Relaxed surfaces of Ga3PdNi2 (Cmmm)

Miller indices refer to the conventional cell with roughly a = 5.0 Å, b = 8.9 Å, c = 4.0 Å. A slab's termination, or an adsorbate's site, needn't be the most stable one. Unless it was free, the lattice is the bulk crystal's, which may come from another functional.

A (010) slab (12 Ga, 8 Ni and 4 Pd atoms), relaxed in r2SCAN with the first 12 atoms held:
24
Lattice="4.0259 0 0 0 5.0582 0 0 0 30.3395" pbc="T T F"
Ga 2.013 2.529 11.568
Ni 0 1.265 12.129
Ni 0 3.794 12.129
Ga 2.013 0 12.69
Pd 0 0 14.343
Ga 0 2.529 14.343
Ga 2.013 0 15.996
Ni 0 1.265 16.557
Ni 0 3.794 16.557
Ga 2.013 2.529 17.119
Ga 0 0 18.771
Pd 0 2.529 18.771
Ga 2.013 0 7.284
Ni 0 1.198 7.781
Ni 0 3.861 7.781
Ga 2.013 2.529 7.988
Pd 0 2.529 9.903
Ga 0 0 9.959
Ga 2.013 2.529 20.436
Ni 0 1.245 20.978
Ni 0 3.813 20.978
Ga 2.013 0 21.575
Ga 0 2.529 23.04
Pd 0 0 23.215

A (010) slab (24 Ga, 16 Ni and 8 Pd atoms), relaxed in r2SCAN:
48
Lattice="5.0582 0 0 0 8.0518 0 0 0 31.9923" pbc="T T F"
Pd 2.529 0 7.143
Ga 0 0 7.289
Ga 2.529 2.049 8.826
Ga 2.529 6.003 8.826
Ni 1.28 0 9.337
Ni 3.778 0 9.337
Ni 1.341 4.026 9.452
Ni 3.717 4.026 9.452
Ga 0 2.047 9.815
Ga 0 6.005 9.815
Pd 0 0 11.519
Ga 2.529 0 11.578
Pd 0 4.026 11.582
Ga 2.529 4.026 11.635
Ga 0 2.015 13.209
Ga 0 6.037 13.209
Ni 1.26 0 13.749
Ni 3.798 0 13.749
Ni 1.264 4.026 13.804
Ni 3.794 4.026 13.804
Ga 2.529 2.013 14.351
Ga 2.529 6.039 14.351
Ga 0 0 15.982
Pd 2.529 0 15.969
Ga 0 4.026 16.011
Pd 2.529 4.026 16.024
Ga 2.529 2.013 17.641
Ga 2.529 6.038 17.641
Ni 1.264 0 18.188
Ni 3.794 0 18.188
Ni 1.26 4.026 18.243
Ni 3.798 4.026 18.243
Ga 0 2.011 18.784
Ga 0 6.041 18.784
Pd 0 0 20.41
Ga 2.529 0 20.357
Ga 2.529 4.026 20.415
Pd 0 4.026 20.473
Ga 0 1.979 22.178
Ga 0 6.073 22.178
Ni 1.341 0 22.54
Ni 3.717 0 22.54
Ni 1.28 4.026 22.656
Ni 3.778 4.026 22.656
Ga 2.529 1.977 23.167
Ga 2.529 6.074 23.167
Ga 0 4.026 24.703
Pd 2.529 4.026 24.85

A (001) slab (12 Ga, 8 Ni and 4 Pd atoms), relaxed in r2SCAN with the first 12 atoms held:
24
Lattice="5.0582 0 0 2.5291 4.4281 0 0 0 28.3706" pbc="T T F"
Ga 0 0 11.166
Pd 2.529 0 11.166
Ni 1.265 2.214 11.166
Ni 3.794 2.214 11.166
Ga 2.529 1.653 13.179
Ga 5.058 2.775 13.179
Ga 0 0 15.192
Pd 2.529 0 15.192
Ni 1.265 2.214 15.192
Ni 3.794 2.214 15.192
Ga 2.529 1.653 17.205
Ga 5.058 2.775 17.205
Ga 0 0 7.009
Pd 2.529 0 7.227
Ni 1.265 2.214 7.231
Ni 3.794 2.214 7.231
Ga 2.529 1.628 9.149
Ga 5.058 2.8 9.149
Ni 1.265 2.214 19.193
Ni 3.794 2.214 19.193
Ga 0 0 19.268
Pd 2.529 0 19.273
Ga 2.529 1.755 21.25
Ga 5.058 2.673 21.25

A (041) slab (18 Ga, 12 Ni and 6 Pd atoms), relaxed in r2SCAN:
36
Lattice="5.0582 0 0 2.5291 9.1891 0 0 0 24.9366" pbc="T T F"
Ga 2.523 8.629 7.175
Pd 5.058 1.827 7.623
Ga 2.528 1.974 7.751
Ni 3.884 6.725 7.818
Ni 6.229 6.725 7.82
Ga 5.058 4.652 8.009
Ga 2.528 5.161 8.966
Ni 1.25 3.16 9.471
Ni 3.807 3.16 9.471
Pd 2.529 7.773 9.646
Ga 5.058 7.851 9.645
Ga 5.058 1.169 10.104
Ga 2.528 1.711 11.022
Pd 2.53 4.25 11.416
Ga 5.059 4.267 11.422
Ni 3.788 8.895 11.572
Ni 6.328 8.896 11.571
Ga 2.528 6.841 12.019
Ga 5.059 7.356 12.917
Ni 3.8 5.301 13.364
Ni 6.318 5.301 13.365
Ga 5.057 0.74 13.514
Pd 2.528 0.757 13.521
Ga 2.53 3.297 13.914
Ga 5.059 3.839 14.832
Ga 2.529 6.346 15.292
Pd 5.058 6.424 15.291
Ni 1.251 1.847 15.466
Ni 3.808 1.848 15.465
Ga 5.059 9.036 15.971
Ga 5.059 0.356 16.928
Ni 3.703 7.472 17.119
Ni 6.417 7.472 17.117
Ga 2.53 3.034 17.186
Pd 5.059 3.181 17.314
Ga 5.065 5.568 17.762

A (110) slab (12 Ga, 8 Ni and 4 Pd atoms), relaxed in r2SCAN with the first 12 atoms held:
24
Lattice="4.0259 0 0 0 5.0994 0 0 0 30.4727" pbc="T T F"
Ga 2.013 0.099 11.532
Ni 0 1.213 12.352
Pd 0 3.763 12.352
Ga 2.013 2.328 13.172
Ni 0 2.468 14.548
Ga 0 5.017 14.548
Ga 2.013 2.607 15.925
Pd 0 1.172 16.744
Ni 0 3.722 16.744
Ga 2.013 4.836 17.564
Ga 0 2.427 18.94
Ni 0 4.976 18.94
Ga 2.013 2.568 7.467
Pd 0 1.178 7.904
Ni 0 3.677 8.155
Ga 2.013 4.924 8.716
Ni 0 5.058 10.15
Ga 0 2.432 10.193
Ga 2.013 0.057 20.303
Ni 0 1.158 21.107
Pd 0 3.695 21.149
Ga 2.013 2.195 22.116
Ni 0 2.354 23.301
Ga 0 5.01 23.3
